Relaxed structures: Imma Zn2SnO4(010) [spinel (110)] on P3121 Te(10-10)

1 cell of Zn2SnO4(010) on 2 of Te(10-10), with [100] along [0001]; the film is strained by +3.2% and −0.6% in the plane and −1.0% along its normal. The learned potential PET-MAD placed the film on the substrate, for up to three pairs of terminations. DFT then relaxed up to 6 Å on each side of the interface, with the rest of the substrate held and the rest of the film rigid, and the same atoms of each slab alone.

The strained slab of Imma Zn2SnO4(010) [spinel (110)] alone (64 O, 16 Sn and 32 Zn atoms), relaxed in r2SCAN+rVV10:
112
Lattice="0 5.9503 0 -8.9331 0 0 0 0 38.4" pbc="T T F"
O -7.389 2.49 7.631
O -7.534 5.465 7.63
O -3.551 2.491 7.712
O -2.438 5.466 7.712
Sn -5.502 2.491 7.867
Sn -0.488 5.466 7.867
Zn -2.994 1.004 9.085
Zn -2.995 3.979 9.085
O -5.267 1.047 9.324
O -0.722 0.96 9.323
Zn -8.363 2.491 9.345
O -5.267 3.935 9.323
O -0.723 4.023 9.324
Zn -6.559 5.466 9.345
O -3.127 2.491 10.622
O -2.862 5.467 10.621
Sn -5.159 2.491 10.846
Sn -0.83 5.467 10.846
O -7.228 2.492 10.956
O -7.694 5.467 10.956
Zn -2.068 2.492 12.33
Zn -3.921 5.467 12.331
O -0.783 0.929 12.368
Zn -7.462 1.005 12.361
O -5.205 1.08 12.369
O -5.204 3.904 12.368
Zn -7.46 3.981 12.36
O -0.785 4.055 12.368
O -7.289 2.496 13.804
O -7.633 5.467 13.805
Sn -5.228 2.492 13.9
Sn -0.761 5.467 13.9
O -3.167 2.492 13.995
O -2.822 5.471 13.995
O -0.775 0.928 15.444
Zn -2.994 1.007 15.444
O -5.214 1.081 15.444
Zn -8.412 2.484 15.444
O -5.212 3.9 15.443
Zn -2.996 3.981 15.443
O -0.776 4.059 15.444
Zn -6.51 5.476 15.444
O -3.166 2.491 16.893
O -2.822 5.471 16.892
Sn -5.227 2.492 16.987
Sn -0.762 5.467 16.988
O -7.288 2.495 17.083
O -7.633 5.467 17.083
O -0.746 0.925 18.531
Zn -7.463 1.006 18.531
O -5.243 1.084 18.531
Zn -2.043 2.501 18.531
O -5.242 3.903 18.531
Zn -7.46 3.982 18.532
O -0.748 4.056 18.531
Zn -3.945 5.46 18.531
O -7.289 2.496 19.979
O -7.633 5.467 19.98
Sn -5.228 2.492 20.076
Sn -0.761 5.467 20.075
O -3.167 2.492 20.17
O -2.822 5.471 20.17
O -0.775 0.928 21.619
Zn -2.994 1.007 21.619
O -5.214 1.081 21.619
Zn -8.412 2.484 21.619
O -5.212 3.9 21.618
Zn -2.996 3.981 21.618
O -0.776 4.059 21.619
Zn -6.51 5.476 21.619
O -3.166 2.491 23.068
O -2.822 5.471 23.067
Sn -5.227 2.492 23.162
Sn -0.762 5.467 23.163
O -7.288 2.495 23.258
O -7.633 5.467 23.258
O -0.746 0.925 24.706
Zn -7.463 1.006 24.706
O -5.243 1.084 24.706
Zn -2.043 2.501 24.706
O -5.242 3.903 24.706
Zn -7.46 3.982 24.707
O -0.748 4.056 24.706
Zn -3.945 5.46 24.706
O -7.289 2.496 26.154
O -7.633 5.467 26.155
Sn -0.761 5.467 26.25
Sn -5.228 2.492 26.251
O -3.164 2.493 26.317
O -2.825 5.467 26.317
Zn -2.994 1.004 27.739
Zn -8.5 2.491 27.694
Zn -2.994 3.979 27.741
Zn -6.421 5.465 27.693
O -0.848 0.92 27.79
O -5.142 1.087 27.789
O -5.142 3.895 27.79
O -0.847 4.062 27.789
O -7.271 2.49 29.215
O -7.652 5.464 29.215
O -3.127 2.489 29.265
O -2.862 5.465 29.266
Sn -5.19 2.49 29.424
Sn -0.799 5.466 29.425
Zn -1.549 2.489 30.337
Zn -4.441 5.464 30.339
Zn -7.461 1.002 30.51
Zn -7.46 3.978 30.51
O -5.513 1.015 30.767
O -0.475 0.99 30.769
O -5.514 3.965 30.768
O -0.476 3.988 30.766

The interface (64 O, 16 Sn, 36 Te and 32 Zn atoms), relaxed in r2SCAN+rVV10:
148
Lattice="0 5.9503 0 -8.9331 0 0 0 0 60.48" pbc="T T F"
Te -6.184 5.838 6.841
Te -1.718 5.838 6.841
Te -7.864 1.902 7.754
Te -3.398 1.902 7.754
Te -6.116 3.876 8.866
Te -1.65 3.876 8.866
Te -8.361 5.936 10.762
Te -3.894 5.936 10.762
Te -5.651 1.983 11.775
Te -1.185 1.983 11.775
Te -8.341 3.967 12.801
Te -3.874 3.967 12.801
Te -6.107 0 14.617
Te -1.641 0 14.617
Te -7.885 1.983 15.643
Te -3.418 1.983 15.643
Te -6.107 3.967 16.669
Te -1.641 3.967 16.669
Te -8.341 0 18.485
Te -3.874 0 18.485
Te -5.651 1.983 19.511
Te -1.185 1.983 19.511
Te -8.341 3.967 20.538
Te -3.874 3.967 20.538
Te -6.107 0 22.353
Te -1.641 0 22.353
Te -7.885 1.983 23.38
Te -3.418 1.983 23.38
Te -6.14 3.973 24.401
Te -1.662 3.975 24.419
Te -3.956 0.132 26.125
Te -8.423 0.052 26.385
Te -5.665 2.031 27.321
Te -1.214 2.017 27.404
Te -3.894 4.08 28.115
Te -8.418 4.006 28.405
O -6.617 2.65 30.528
O -2.653 2.657 30.525
O -6.622 5.581 30.466
O -2.625 5.65 30.472
Zn -4.634 2.643 30.738
Zn -1.465 4.154 30.745
Zn -4.617 5.581 30.657
Zn -7.672 1.132 30.94
Sn -2.365 1.155 31.837
Sn -6.889 4.139 31.871
O -4.458 1.125 31.982
O -0.309 1.158 32.014
O -4.816 4.141 32.021
O -0.009 4.133 32.024
O -2.337 2.552 33.47
Zn -0.174 2.649 33.516
O -6.925 2.727 33.479
O -6.931 5.544 33.474
Zn -0.177 5.615 33.523
O -2.33 5.709 33.468
Zn -5.638 1.156 33.561
Zn -3.598 4.135 33.562
O -0.336 1.159 34.936
O -8.923 4.131 34.939
Sn -2.396 1.157 35.004
Sn -6.863 4.133 35.008
O -4.45 1.159 35.128
O -4.808 4.135 35.128
Zn -8.145 1.167 36.557
Zn -4.63 2.648 36.557
O -2.411 2.569 36.556
O -6.85 2.722 36.556
Zn -1.114 4.125 36.556
O -6.848 5.541 36.556
Zn -4.631 5.622 36.556
O -2.412 5.701 36.556
O -4.458 1.162 38.005
O -4.802 4.132 38.006
Sn -2.397 1.158 38.101
Sn -6.863 4.133 38.1
O -0.336 1.158 38.196
O -8.924 4.136 38.195
Zn -5.581 1.15 39.644
O -2.381 2.566 39.644
Zn -0.165 2.647 39.644
O -6.878 2.725 39.644
Zn -3.679 4.142 39.644
O -6.878 5.544 39.644
Zn -0.163 5.623 39.644
O -2.383 5.697 39.644
O -0.335 1.157 41.093
O -8.925 4.137 41.092
Sn -2.396 1.158 41.188
Sn -6.864 4.133 41.188
O -4.457 1.161 41.283
O -4.802 4.133 41.283
Zn -8.145 1.167 42.732
Zn -4.63 2.648 42.732
O -2.411 2.569 42.731
O -6.85 2.722 42.731
Zn -1.114 4.125 42.731
O -6.848 5.541 42.731
Zn -4.631 5.622 42.731
O -2.412 5.701 42.731
O -4.458 1.162 44.179
O -4.802 4.132 44.181
Sn -2.397 1.158 44.276
Sn -6.863 4.133 44.275
O -0.336 1.158 44.371
O -8.924 4.136 44.37
Zn -5.581 1.15 45.819
O -2.381 2.566 45.819
Zn -0.165 2.647 45.819
O -6.878 2.725 45.819
Zn -3.679 4.142 45.819
O -6.878 5.544 45.819
Zn -0.163 5.623 45.819
O -2.383 5.697 45.819
O -0.335 1.157 47.268
O -8.925 4.137 47.267
Sn -2.396 1.158 47.363
Sn -6.864 4.133 47.363
O -4.457 1.161 47.458
O -4.802 4.133 47.458
Zn -8.172 1.157 48.936
Zn -4.628 2.647 48.903
O -2.377 2.57 48.895
O -6.884 2.719 48.894
Zn -1.088 4.133 48.935
O -6.883 5.546 48.894
Zn -4.63 5.621 48.903
O -2.378 5.695 48.894
O -4.401 1.157 50.312
O -4.859 4.131 50.315
Sn -2.332 1.157 50.42
Sn -6.928 4.132 50.418
O -0.294 1.157 50.64
O -0.033 4.132 50.638
Zn -5.533 1.156 51.931
O -2.423 2.608 51.941
O -6.835 2.679 51.94
Zn -3.724 4.13 51.934
O -6.834 5.582 51.94
O -2.423 5.654 51.939
Zn -0.162 2.645 52.17
Zn -0.162 5.621 52.171
Sn -2.663 1.154 53.396
Sn -6.599 4.13 53.396
O -0.711 1.156 53.538
O -8.55 4.133 53.541
O -4.55 1.155 53.631
O -4.711 4.13 53.632

The strained slab of Imma Zn2SnO4(010) [spinel (110)] alone (64 O, 16 Sn and 32 Zn atoms), relaxed in r2SCAN+rVV10:
112
Lattice="0 5.9503 0 -8.9331 0 0 0 0 38.4" pbc="T T F"
O -2.688 2.631 7.636
O -6.577 2.656 7.636
O -6.577 5.606 7.636
O -2.688 5.631 7.637
Zn -4.633 2.644 7.9
Zn -4.633 5.619 7.9
Zn -7.646 1.156 8.073
Zn -1.62 4.131 8.073
Sn -2.364 1.156 8.975
Sn -6.901 4.132 8.974
O -0.307 1.157 9.132
O -0.025 4.131 9.132
O -4.443 1.156 9.195
O -4.822 4.131 9.195
O -2.318 2.562 10.606
O -6.947 2.728 10.606
O -6.947 5.537 10.605
O -2.318 5.703 10.607
Zn -5.663 1.157 10.725
Zn -0.166 2.645 10.655
Zn -3.602 4.132 10.725
Zn -0.166 5.62 10.656
Sn -2.395 1.157 12.142
O -0.336 1.158 12.073
O -8.929 4.132 12.073
Sn -6.871 4.133 12.141
O -4.449 1.159 12.272
O -4.816 4.133 12.271
Zn -8.148 1.167 13.695
Zn -4.632 2.648 13.695
O -2.414 2.569 13.694
O -6.852 2.722 13.695
Zn -1.117 4.125 13.695
O -6.85 5.541 13.694
Zn -4.634 5.622 13.694
O -2.414 5.701 13.695
O -4.46 1.162 15.143
O -4.804 4.133 15.144
Sn -2.4 1.158 15.239
Sn -6.865 4.133 15.238
O -0.338 1.158 15.334
O -8.926 4.137 15.334
Zn -5.583 1.15 16.782
O -2.384 2.566 16.782
Zn -0.168 2.647 16.782
O -6.881 2.726 16.782
Zn -3.681 4.142 16.782
O -6.88 5.544 16.782
Zn -0.166 5.623 16.783
O -2.386 5.697 16.782
O -0.338 1.157 18.231
O -8.927 4.137 18.23
Sn -2.399 1.158 18.326
Sn -6.866 4.133 18.327
O -4.46 1.161 18.421
O -4.805 4.133 18.421
Zn -8.148 1.167 19.87
Zn -4.632 2.648 19.87
O -2.414 2.569 19.869
O -6.852 2.722 19.87
Zn -1.117 4.125 19.87
O -6.85 5.541 19.869
Zn -4.634 5.622 19.869
O -2.414 5.701 19.87
O -4.46 1.162 21.318
O -4.804 4.133 21.319
Sn -2.4 1.158 21.414
Sn -6.865 4.133 21.413
O -0.338 1.158 21.509
O -8.926 4.137 21.509
Zn -5.583 1.15 22.957
O -2.384 2.566 22.957
Zn -0.168 2.647 22.957
O -6.881 2.726 22.957
Zn -3.681 4.142 22.957
O -6.88 5.544 22.957
Zn -0.166 5.623 22.958
O -2.386 5.697 22.957
O -0.338 1.157 24.406
O -8.927 4.137 24.405
Sn -2.399 1.158 24.501
Sn -6.866 4.133 24.502
O -4.46 1.161 24.596
O -4.805 4.133 24.596
Zn -4.631 2.647 26.042
O -2.38 2.57 26.033
O -6.887 2.72 26.032
O -6.886 5.546 26.032
Zn -4.632 5.621 26.042
O -2.381 5.695 26.032
Zn -8.175 1.157 26.074
Zn -1.091 4.134 26.074
O -4.403 1.157 27.45
O -4.861 4.131 27.453
Sn -2.334 1.157 27.558
Sn -6.931 4.132 27.556
O -0.297 1.157 27.778
O -0.035 4.133 27.776
Zn -5.536 1.156 29.069
O -2.426 2.608 29.079
O -6.838 2.679 29.078
Zn -3.727 4.13 29.072
O -6.837 5.582 29.078
O -2.426 5.654 29.078
Zn -0.165 2.645 29.309
Zn -0.164 5.621 29.31
Sn -2.665 1.154 30.534
Sn -6.601 4.13 30.535
O -0.713 1.156 30.676
O -8.553 4.133 30.679
O -4.553 1.155 30.769
O -4.714 4.13 30.77
